Relaxed structures: P-31m Ta2N(10-10) on Fm-3m BaS(100)

4 cells of Ta2N(10-10) on 5 of BaS(100), with [1-210] along [01-3]; the film is strained by +2.6% and −4.3% in the plane and +0.7% along its normal. The learned potential PET-MAD placed the film on the substrate, for up to three pairs of terminations. DFT then relaxed up to 6 Å on each side of the interface, with the rest of the substrate held and the rest of the film rigid, and the same atoms of each slab alone.

The interface (30 Ba, 36 N, 30 S and 72 Ta atoms), relaxed in r2SCAN+rVV10:
168
Lattice="4.517 9.034 0 -9.034 4.517 0 0 0 44.8" pbc="T T F"
Ba -2.255 2.259 7.03
S -9.032 4.519 7.036
S -4.515 4.519 7.036
S 0.002 4.519 7.036
Ba -6.772 6.776 7.03
Ba -2.255 6.776 7.03
Ba 2.262 6.776 7.03
S -4.515 9.036 7.036
S 0.002 9.036 7.036
Ba -2.255 11.293 7.03
S -2.257 2.264 10.162
Ba -9.03 4.521 10.17
Ba -4.513 4.521 10.17
Ba 0.004 4.521 10.17
S -6.774 6.781 10.162
S -2.257 6.781 10.162
S 2.26 6.781 10.162
Ba -4.513 9.038 10.17
Ba 0.004 9.038 10.17
S -2.257 11.298 10.162
S 0 0 13.379
Ba -2.259 2.259 13.379
S -4.517 4.517 13.379
S 0 4.517 13.379
Ba -6.775 6.776 13.379
Ba -2.259 6.776 13.379
Ba 2.259 6.776 13.379
S -4.517 9.034 13.379
S 0 9.034 13.379
Ba -2.258 11.293 13.379
Ba 0 0 16.573
S -2.259 2.259 16.573
Ba -4.517 4.517 16.573
Ba 0 4.517 16.573
S -6.775 6.776 16.573
S -2.259 6.776 16.573
S 2.259 6.776 16.573
Ba -4.517 9.034 16.573
Ba 0 9.034 16.573
S -2.258 11.293 16.573
Ba -2.261 2.215 19.673
S -9.025 4.523 19.718
S -4.473 4.487 19.738
Ba 2.166 6.663 19.73
Ba -2.252 11.346 19.692
S -0.08 4.441 19.77
Ba -6.712 6.814 19.832
Ba -2.256 6.783 19.777
S -4.44 9.096 19.757
S -0.022 9.059 19.756
Ba 3.93 8.593 22.703
S 1.786 6.431 22.845
Ba -4.318 4.787 22.854
S -6.225 7.089 22.919
Ba -0.165 8.788 22.895
Ba 0.117 3.888 23.03
Ba -4.494 9.549 23.007
S -2.264 6.831 23.378
S -2.333 1.83 23.661
S -2.211 11.957 23.655
N 1.125 2.288 25.42
Ta 1.685 5.976 25.427
Ta -6.062 7.682 25.439
N -5.501 11.407 25.375
N -3.334 4.514 25.494
N -1.076 9.17 25.49
Ta -0.629 1.407 25.576
Ta -1.577 5.585 25.571
Ta -2.824 8.081 25.595
Ta -3.745 12.32 25.593
Ta -5.112 3.537 25.68
Ta 0.711 10.143 25.672
Ta 0.469 3.678 26.936
N 0.098 5.731 26.91
N -4.493 7.954 26.93
Ta -4.867 10.01 26.911
N -2.186 1.206 27.007
N -6.724 3.452 27.02
Ta -7.09 5.552 27.012
Ta -4.091 5.885 26.981
Ta -0.306 7.792 26.974
Ta 2.693 8.142 26.974
Ta -2.539 3.315 27.063
Ta -1.861 10.365 27.064
Ta -0.704 1.391 28.532
Ta -1.397 5.519 28.526
Ta 1.549 5.918 28.509
Ta -5.939 7.767 28.521
Ta -2.999 8.171 28.539
Ta -3.694 12.287 28.541
Ta -5.244 3.654 28.558
N -3.325 4.599 28.595
N -7.853 6.861 28.569
N -1.064 9.082 28.591
Ta 0.85 10.03 28.557
N -5.581 11.346 28.554
N -6.717 9.102 30.044
N -4.456 2.325 30.075
Ta -2.551 3.252 30.091
Ta 0.401 3.675 30.056
N -8.975 4.583 30.064
Ta -7.061 5.509 30.074
Ta -4.107 5.927 30.073
N -2.196 6.841 30.053
Ta -0.288 7.756 30.071
Ta 2.662 8.177 30.064
Ta -4.798 10.013 30.054
Ta -1.843 10.433 30.092
Ta -0.683 1.385 31.622
N -1.068 3.456 31.622
Ta -5.2 3.644 31.622
Ta -1.455 5.523 31.623
N -5.585 5.715 31.622
Ta 1.576 5.902 31.622
Ta -5.972 7.782 31.623
N 1.19 7.973 31.622
Ta -2.941 8.161 31.622
Ta 0.803 10.04 31.623
N -3.327 10.232 31.622
Ta -3.714 12.299 31.623
Ta -2.546 3.256 33.149
Ta 0.409 3.651 33.149
Ta -7.063 5.515 33.149
Ta -4.108 5.91 33.149
Ta -0.287 7.773 33.149
Ta 2.668 8.168 33.149
Ta -4.804 10.032 33.149
Ta -1.849 10.427 33.149
N -4.456 2.325 33.174
N -8.973 4.584 33.174
N -2.197 6.842 33.174
N -6.715 9.101 33.174
Ta -0.727 1.386 34.695
Ta -5.244 3.644 34.695
N -3.327 4.583 34.67
Ta -1.41 5.523 34.699
Ta 1.532 5.903 34.695
N -7.844 6.842 34.67
Ta -5.927 7.782 34.699
Ta -2.985 8.162 34.695
N -1.069 9.1 34.67
Ta 0.848 10.04 34.699
N -5.586 11.359 34.67
Ta -3.669 12.299 34.699
Ta -2.582 3.252 36.219
Ta 0.441 3.655 36.217
Ta -7.099 5.51 36.219
Ta -4.076 5.913 36.217
Ta -0.324 7.769 36.219
Ta 2.699 8.172 36.217
Ta -4.841 10.027 36.219
Ta -1.818 10.43 36.217
N -2.198 1.197 36.285
N -6.715 3.456 36.285
N 0.061 5.714 36.285
N -4.457 7.973 36.285
Ta -0.52 1.341 37.622
Ta -5.037 3.6 37.622
Ta -1.611 5.557 37.631
Ta 1.739 5.858 37.622
Ta -6.128 7.816 37.631
Ta -2.778 8.117 37.622
Ta 0.648 10.074 37.631
Ta -3.869 12.333 37.631
N -3.325 4.582 37.784
N -7.842 6.841 37.784
N -1.066 9.1 37.784
N -5.583 11.358 37.784

The strained slab of P-31m Ta2N(10-10) alone (36 N and 72 Ta atoms), relaxed in r2SCAN+rVV10:
108
Lattice="4.517 9.034 0 -9.034 4.517 0 0 0 25.6" pbc="T T F"
N -3.324 4.587 6.618
N -7.841 6.846 6.618
N -1.066 9.105 6.618
N -5.583 11.363 6.618
Ta -0.524 1.393 6.8
Ta -5.041 3.652 6.8
Ta -1.608 5.522 6.799
Ta 1.735 5.91 6.8
Ta -6.125 7.781 6.799
Ta -2.782 8.169 6.8
Ta 0.651 10.039 6.799
Ta -3.866 12.298 6.799
N -2.196 1.2 8.106
N -6.713 3.459 8.106
N 0.063 5.718 8.106
N -4.454 7.976 8.106
Ta -2.579 3.271 8.17
Ta 0.447 3.646 8.17
Ta -7.096 5.53 8.17
Ta -4.07 5.904 8.17
Ta -0.321 7.788 8.17
Ta 2.705 8.163 8.17
Ta -4.838 10.047 8.17
Ta -1.812 10.421 8.17
Ta -0.715 1.393 9.695
Ta -5.232 3.651 9.695
Ta -1.417 5.525 9.695
Ta 1.543 5.91 9.695
Ta -5.934 7.783 9.695
Ta -2.974 8.168 9.695
Ta 0.841 10.042 9.695
Ta -3.676 12.3 9.695
N -3.325 4.588 9.759
N -7.842 6.846 9.759
N -1.066 9.105 9.759
N -5.583 11.363 9.759
N -4.454 2.329 11.236
Ta -2.544 3.253 11.247
Ta 0.411 3.664 11.247
N -8.971 4.588 11.236
Ta -7.061 5.512 11.248
Ta -4.106 5.923 11.247
N -2.195 6.846 11.236
Ta -0.286 7.77 11.248
Ta 2.67 8.181 11.247
N -6.713 9.105 11.236
Ta -4.803 10.029 11.248
Ta -1.847 10.44 11.247
Ta -0.681 1.39 12.797
N -1.066 3.46 12.797
Ta -5.198 3.648 12.797
Ta -1.453 5.527 12.799
N -5.583 5.719 12.797
Ta 1.578 5.907 12.797
Ta -5.97 7.786 12.799
N 1.192 7.977 12.797
Ta -2.939 8.165 12.797
Ta 0.805 10.044 12.799
N -3.325 10.236 12.797
Ta -3.712 12.303 12.799
N -4.454 2.329 14.349
Ta -2.544 3.261 14.325
Ta 0.411 3.655 14.325
N -8.971 4.588 14.349
Ta -7.061 5.519 14.325
Ta -4.106 5.914 14.325
N -2.196 6.846 14.349
Ta -0.285 7.778 14.325
Ta 2.67 8.172 14.325
N -6.713 9.105 14.349
Ta -4.802 10.036 14.325
Ta -1.847 10.431 14.325
N -3.325 4.588 15.846
N -7.842 6.846 15.846
N -1.067 9.104 15.846
N -5.584 11.363 15.846
Ta -0.725 1.39 15.87
Ta -5.242 3.649 15.87
Ta -1.408 5.527 15.874
Ta 1.534 5.907 15.87
Ta -5.925 7.786 15.874
Ta -2.983 8.166 15.87
Ta 0.85 10.044 15.874
Ta -3.667 12.303 15.874
Ta -2.58 3.256 17.394
Ta 0.443 3.659 17.393
Ta -7.098 5.514 17.394
Ta -4.074 5.918 17.393
Ta -0.322 7.773 17.394
Ta 2.701 8.176 17.393
Ta -4.839 10.031 17.394
Ta -1.816 10.435 17.393
N -2.196 1.201 17.46
N -6.713 3.46 17.46
N 0.062 5.718 17.46
N -4.455 7.977 17.46
Ta -0.518 1.345 18.798
Ta -5.035 3.604 18.798
Ta -1.609 5.561 18.807
Ta 1.741 5.862 18.798
Ta -6.126 7.82 18.807
Ta -2.776 8.121 18.798
Ta 0.65 10.078 18.807
Ta -3.867 12.337 18.807
N -3.323 4.587 18.96
N -7.84 6.845 18.96
N -1.064 9.104 18.96
N -5.581 11.362 18.96
